Relaxed structures: amorphous Co70P17C7B6

A learned potential made each cell by melting and quenching, and DFT then relaxed it at 0 K.

A cell of the glass, with its volume free (B6C7Co69P17), relaxed in r2SCAN:
99
Lattice="10.0464 0 0 0 10.0464 0 0 0 10.0464" pbc="T T T"
Co 7.708 1.796 0.098
Co 1.465 0.44 0.239
Co 8.184 4.774 0.394
Co 3.598 7.092 0.45
Co 1.923 2.903 0.569
C 4.417 9.095 0.658
Co 8.011 9.147 1.034
Co 3.531 0.773 1.107
P 0.353 4.657 1.109
Co 9.491 6.903 1.09
P 0.132 9.015 1.087
Co 5.357 2.27 1.38
Co 5.035 5.045 1.388
Co 5.988 7.455 1.593
Co 5.843 9.986 1.609
Co 9.521 1.052 1.746
Co 1.664 7.472 1.808
B 1.657 1.549 1.943
B 7.45 1.463 2.026
Co 2.544 4.914 1.958
Co 7.063 3.503 2.061
P 7.07 5.645 2.338
Co 3.74 8.721 2.396
C 6.823 8.765 2.636
Co 0.705 3.164 2.701
Co 9.117 5.172 2.844
P 3.622 6.622 2.758
Co 1.496 9.841 2.817
Co 8.049 7.479 3.099
Co 3.21 1.793 3.357
Co 4.86 3.729 3.402
Co 7.842 0.065 3.453
Co 5.872 1.563 3.496
P 0.156 7.078 3.455
Co 8.444 2.569 3.689
Co 5.568 6.506 3.743
P 0.001 1.054 3.847
P 2.271 3.761 3.963
Co 5.435 9.236 3.96
Co 2.13 7.71 4.341
P 3.203 9.704 4.313
Co 7.181 4.537 4.37
B 9.238 4.294 4.624
Co 3.454 5.46 4.591
Co 0.963 5.414 4.714
Co 9.6 8.864 4.762
Co 0.566 2.841 5.204
Co 7.124 8.23 5.2
Co 1.413 0.48 5.442
Co 8.87 6.469 5.362
P 6.73 0.337 5.535
Co 4.572 0.917 5.512
Co 6.532 2.535 5.48
P 4.888 4.017 5.636
P 6.645 6.178 5.597
Co 8.779 1.067 5.665
Co 3.009 2.735 5.707
B 2.508 6.598 6.028
C 9.788 4.867 6.094
Co 4.656 7.021 6.191
Co 8.516 3.447 6.373
Co 3.166 8.927 6.424
C 1.546 2.01 6.633
Co 0.827 8.156 6.687
B 9.991 10.018 6.924
Co 8.278 9.107 7.037
Co 6.395 4.609 7.136
Co 3.487 4.879 7.101
Co 1.11 5.617 7.17
C 9.039 7.366 7.192
Co 5.68 9.386 7.225
Co 4.798 2.7 7.511
Co 6.864 7.156 7.51
P 3.833 0.738 7.584
Co 7.277 1.571 7.622
Co 9.997 1.956 7.57
Co 8.759 5.517 7.674
Co 1.666 0.255 7.888
C 4.685 7.862 7.933
Co 2.932 7.074 8.025
Co 2.362 2.774 8.168
B 0.181 6.917 8.285
C 1.953 4.585 8.4
P 7.97 3.557 8.534
Co 5.128 6.029 8.727
Co 9.435 0.05 9.027
Co 0.191 3.962 9.041
P 7.263 9.811 8.972
Co 8.58 7.768 9.08
Co 3.463 9.186 9.088
Co 5.339 0.935 9.266
Co 1.202 8.271 9.325
Co 5.986 3.716 9.537
Co 5.717 8.37 9.472
Co 3.464 4.662 9.57
Co 1.446 5.955 9.733
P 10.035 1.986 9.811
P 3.967 2.587 9.775
P 6.992 6.519 9.861

A cell of the glass, with its volume free (B6C7Co71P17), relaxed in r2SCAN:
101
Lattice="10.1112 0 0 0 10.1112 0 0 0 10.1112" pbc="T T T"
Co 2.352 1.337 0.092
P 4.299 2.361 0.2
Co 8.538 7.569 0.195
Co 0.882 8.033 0.226
Co 4.794 0.087 0.272
Co 4.372 4.526 0.345
Co 1.875 5.752 0.281
P 6.199 8.097 0.505
Co 6.46 2.097 0.658
P 2.741 9.388 0.717
C 0.813 1.99 0.978
Co 8.839 1.681 1.195
Co 0.161 3.883 1.167
Co 8.079 5.319 1.306
C 7.758 3.416 1.383
P 0.035 6.203 1.395
Co 5.681 6.172 1.446
P 8.896 9.398 1.422
Co 0.862 0.12 1.544
Co 2.529 3.328 1.459
P 3.493 6.149 1.642
Co 2.366 7.863 2.229
Co 4.877 8.435 2.238
Co 7.076 0.195 2.384
Co 4.74 2.019 2.392
Co 7.442 7.746 2.541
Co 6.349 3.997 2.552
Co 10.002 7.98 2.628
Co 3.158 0.243 2.653
Co 0.705 2.197 2.899
Co 4.116 4.562 2.916
Co 1.643 5.215 2.863
Co 8.57 3.336 3.12
C 0.19 4.037 3.121
C 8.156 1.501 3.293
Co 9.448 0.125 3.437
P 5.942 6.417 3.519
Co 9.379 5.718 3.612
P 1.438 9.35 3.628
P 5.222 10.048 3.647
B 7.522 4.972 3.9
Co 2.66 2.987 3.982
Co 3.742 6.687 4.064
Co 6.566 1.602 4.283
P 5.085 3.134 4.285
Co 1.336 7.13 4.546
P 9.337 7.916 4.707
Co 5.526 8.178 4.706
Co 4.09 1.331 4.873
Co 3.219 9.033 4.94
Co 7.682 9.552 4.918
Co 1.216 0.999 4.96
Co 0.544 3.951 4.955
P 2.479 5.164 4.955
Co 8.87 1.656 5.14
Co 5.759 4.952 5.083
Co 7.561 6.693 5.167
Co 8.328 4.145 5.548
B 9.616 9.881 5.474
C 2.678 2.151 5.736
C 4.087 7.515 5.696
B 7.18 1.233 6.19
Co 3.688 3.819 6.176
Co 9.671 6.092 6.183
Co 5.551 0.092 6.343
Co 1.033 8.738 6.289
Co 5.942 2.807 6.41
B 9.811 2.771 6.421
P 6.79 8.388 6.49
Co 2.696 0.49 6.754
Co 5.512 6.663 6.84
Co 1.554 2.757 7.02
C 5.258 4.657 6.991
Co 1.717 5.278 7.017
Co 0.097 0.746 7.187
Co 7.184 4.87 7.415
Co 3.592 8.143 7.351
Co 8.162 2.419 7.466
Co 7.943 9.966 7.582
Co 9.83 4.252 7.818
Co 7.994 7.235 7.803
P 9.768 8.613 8.034
Co 3.766 2.228 8.152
P 4.258 10.106 8.189
Co 3.975 5.391 8.257
B 1.75 1.322 8.369
Co 6.16 1.275 8.477
Co 0.137 6.575 8.527
P 2.267 6.901 8.5
Co 5.854 8.659 8.505
Co 5.732 3.602 8.733
Co 2.018 9.41 8.714
Co 2.107 3.823 9.094
B 8.252 1.422 9.189
Co 0.158 2.29 9.238
P 8.401 5.557 9.181
Co 6.169 6.243 9.244
Co 9.658 10.064 9.546
Co 8.167 3.483 9.651
Co 3.83 7.592 10.039
Co 7.295 9.949 10.08

A cell of the glass, with its volume free (B6C7Co69P17), relaxed in r2SCAN:
99
Lattice="10.0636 0 0 0 10.0636 0 0 0 10.0636" pbc="T T T"
Co 9.451 0.609 0.047
Co 9.899 3.116 0.049
Co 5.4 5.755 0.195
Co 5.184 1.781 0.656
Co 1.474 5.059 0.722
Co 7.499 2.431 0.809
Co 1.998 7.603 0.994
P 3.427 5.885 1.063
Co 5.298 9.469 1.071
Co 1.499 0.162 1.24
Co 3.728 3.648 1.214
Co 7.1 7.353 1.174
Co 9.722 8.288 1.168
C 3.312 9.083 1.171
Co 9.246 5.96 1.363
Co 7.56 9.85 1.748
C 6.434 1.337 1.978
P 9.779 1.637 1.994
Co 1.442 3.012 2.019
P 6.878 5.184 1.981
Co 3.409 1.347 2.072
Co 4.331 7.571 2.123
Co 8.863 3.682 2.308
B 0.407 4.765 2.358
Co 4.655 5.104 2.754
B 6.313 8.567 2.821
Co 5.471 2.777 2.882
Co 2.536 9.008 2.995
Co 9.781 9.772 2.98
Co 0.677 7.278 3.085
Co 8.416 7.738 3.146
Co 7.875 1.709 3.331
Co 2.003 5.302 3.335
Co 6.216 6.718 3.431
Co 5.801 0.349 3.52
Co 1.557 1.21 3.658
Co 3.208 3.306 3.711
B 7.91 9.67 3.698
Co 9.345 5.395 3.931
C 4.335 6.579 3.97
C 8.653 3.51 4.121
Co 6.966 4.339 4.063
P 3.873 1.221 4.275
Co 0.613 3.477 4.436
Co 4.576 8.375 4.436
B 3.725 5.288 4.609
P 0.896 9.025 4.614
P 7.653 6.344 4.992
Co 2.353 7.211 4.97
Co 6.923 8.545 5.011
B 0.854 5.791 5.106
P 7.064 0.822 5.277
Co 9.618 7.392 5.359
Co 2.762 9.724 5.383
Co 9.096 9.982 5.429
Co 4.739 3.689 5.523
Co 8.284 2.625 5.672
Co 5.367 6.142 5.671
Co 2.468 2.15 5.798
P 0.264 1.833 5.859
Co 2.375 4.71 5.949
Co 5.094 0.932 6.083
C 3.522 8.23 6.131
Co 9.572 4.857 6.421
Co 7.057 4.751 6.57
P 6.303 2.748 6.84
Co 5.187 8.387 6.879
Co 1.032 0.192 6.981
Co 7.525 7.109 7.043
Co 1.012 6.55 7.132
Co 7.254 9.611 7.138
Co 3.465 6.626 7.196
P 9.268 8.544 7.172
P 3.176 3.074 7.616
Co 8.97 1.087 7.701
Co 0.875 2.833 7.777
Co 2.889 9.056 7.783
Co 4.853 4.491 7.89
C 8.334 5.405 7.98
P 5.541 6.495 8.034
Co 8.354 3.396 8.091
Co 4.961 2.05 8.38
P 5.072 9.946 8.394
Co 2.311 4.886 8.512
Co 10.038 5.055 8.827
P 2.158 7.199 8.878
Co 0.485 8.612 8.898
P 1.369 0.632 9.05
Co 6.345 8.197 9.079
Co 8.611 6.937 9.195
Co 7.008 0.639 9.343
C 8.43 1.967 9.291
Co 4.053 7.892 9.683
Co 3.458 0.331 9.83
Co 2.339 2.541 9.789
P 5.722 3.639 9.77
P 8.165 8.955 9.871
Co 7.718 4.76 10.01
B 0.406 6.736 9.988

A cell of the glass, with its volume free (B6C7Co71P17), relaxed in r2SCAN:
101
Lattice="10.1079 0 0 0 10.1079 0 0 0 10.1079" pbc="T T T"
P 4.721 6.686 0.134
Co 1.45 1.258 0.17
B 8.987 2.823 0.439
B 9.093 8.198 0.427
B 9.453 1.104 0.535
Co 1.018 7.718 0.589
Co 7.721 6.343 0.82
B 9.659 6.324 0.846
Co 3.475 8.407 0.923
Co 5.922 8.294 1.043
P 3.68 2.091 1.114
Co 2.226 3.774 1.261
Co 2.992 6.091 1.297
Co 7.88 9.76 1.383
Co 5.534 0.752 1.58
Co 9.099 4.43 1.624
C 7.163 4.669 1.698
Co 5.458 3.307 1.757
Co 0.196 9.833 1.777
Co 2.702 0.27 1.986
Co 7.763 2.265 2.014
Co 0.159 2.141 2.073
Co 5.574 5.784 2.057
Co 9.331 7.734 2.325
Co 0.935 5.859 2.526
P 7.136 7.466 2.606
Co 1.865 8.27 2.782
P 1.083 3.783 3.194
Co 4.032 7.306 3.239
Co 2.771 2.299 3.278
Co 3.516 4.759 3.25
P 6.528 1.116 3.542
Co 6.933 4.291 3.488
Co 5.825 9.085 3.54
Co 8.762 0.631 3.635
C 9.832 9.102 3.621
Co 8.797 5.881 3.697
Co 1.19 0.499 3.833
P 3.679 9.523 3.829
Co 9.201 3.3 3.969
C 5.24 5.018 3.984
Co 5.108 2.888 4.064
P 2.267 6.244 4.412
Co 6.317 6.592 4.44
Co 8.15 8.25 4.388
Co 0.411 7.469 4.521
Co 7.33 2.362 5.168
Co 1.249 2.741 5.223
Co 0.449 5.088 5.161
C 6.295 8.349 5.189
P 9.543 1.585 5.445
P 3.369 2.972 5.39
P 8.056 4.752 5.415
Co 4.206 5.823 5.446
Co 2.683 8.209 5.367
Co 2.924 0.722 5.513
Co 9.844 9.554 5.591
Co 7.119 10.026 5.567
Co 5.949 4.348 6.006
Co 4.861 9.332 6.011
Co 8.904 6.765 6.195
C 1.535 9.506 6.166
Co 5.155 1.989 6.292
Co 9.295 3.424 6.627
C 6.891 1.388 6.698
Co 2.233 5.944 6.774
Co 6.72 7.737 6.891
P 3.986 7.525 6.985
Co 0.971 1.007 7.083
Co 3.931 3.99 7.239
Co 0.819 7.963 7.224
P 8.767 8.695 7.342
Co 8.574 0.782 7.384
P 0.129 5.556 7.446
Co 7.542 5.236 7.619
Co 2.844 9.357 7.583
P 3.839 1.169 7.72
Co 1.337 3.69 7.651
Co 7.227 2.803 7.875
Co 5.967 0.424 8.011
Co 5.094 6.018 8.076
B 5.78 4.12 8.242
C 1.457 2.05 8.564
Co 9.755 2.134 8.84
P 2.781 4.896 8.837
Co 5.057 8.441 8.792
Co 9.205 6.938 8.879
P 6.923 6.822 8.982
Co 2.808 7.135 8.953
Co 9.224 4.363 9.114
Co 3.076 2.67 9.158
Co 7.549 8.861 9.175
Co 9.885 9.639 9.338
Co 5.456 2.305 9.564
P 1.982 9.281 9.559
Co 3.938 0.332 9.741
Co 7.556 1.325 9.824
Co 4.591 4.486 9.989
Co 1.024 5.399 10.005
B 6.029 9.97 9.975
Co 7.147 3.9 10.102
